Relaxed structures from a DFT study of these cases:
- cleavage on the (0001) plane of Ni2Al3 (P-3m1); D513 structure
- the (0001) surface of Ni2Al3 (P-3m1); D513 structure, cut between atomic planes 1.44 Å apart, with Al outermost on both sides

They can include metastable forms, forms that only their symmetry keeps from distorting, and reference structures, such as a clean host or a free molecule. Many lattices were held, and may come from another functional. Learned potentials proposed many of the starting structures, and made any amorphous part.

The crystal (Ni2Al3), relaxed in r2SCAN with the lattice free:
{"group": "P-3m1", "cell": {"a": 4.002, "c": 4.86}, "sites": [["Al", "1a", 0, 0, 0], ["Al", "2d", "1/3", "2/3", 0.6483], ["Ni", "2d", "1/3", "2/3", 0.1462]]}

A slab (12 Al and 8 Ni atoms), relaxed in r2SCAN with the first 6 atoms held:
20
Lattice="4.002 0 0 2.001 3.4659 0 0 0 30.5" pbc="T T F"
Al 4.002 0.002 12.82
Ni 4.002 2.313 13.53
Al 2.001 1.157 14.529
Al 4.002 2.313 15.971
Ni 2.001 1.157 16.97
Al 4.002 0.002 17.68
Al 3.994 2.312 6.316
Ni 1.993 1.157 7.217
Al 3.994 0.002 7.9
Ni 3.994 2.313 8.706
Al 1.995 1.158 9.644
Al 3.999 2.313 11.113
Ni 1.999 1.158 12.109
Ni 4.003 2.313 18.392
Al 2.004 1.157 19.388
Al 4.008 2.313 20.857
Ni 2.008 1.157 21.794
Al 0.008 0.002 22.6
Ni 4.01 2.313 23.283
Al 2.009 1.158 24.185

The crystal (Ni2Al3), relaxed in PBEsol with the lattice free:
{"group": "P-3m1", "cell": {"a": 4.004, "c": 4.864}, "sites": [["Al", "1a", 0, 0, 0], ["Al", "2d", "1/3", "2/3", 0.6477], ["Ni", "2d", "1/3", "2/3", 0.1457]]}

The crystal (Ni2Al3), relaxed in RPBE with the lattice free:
{"group": "P-3m1", "cell": {"a": 4.072, "c": 4.942}, "sites": [["Al", "1a", 0, 0, 0], ["Al", "2d", "1/3", "2/3", 0.6474], ["Ni", "2d", "1/3", "2/3", 0.1469]]}
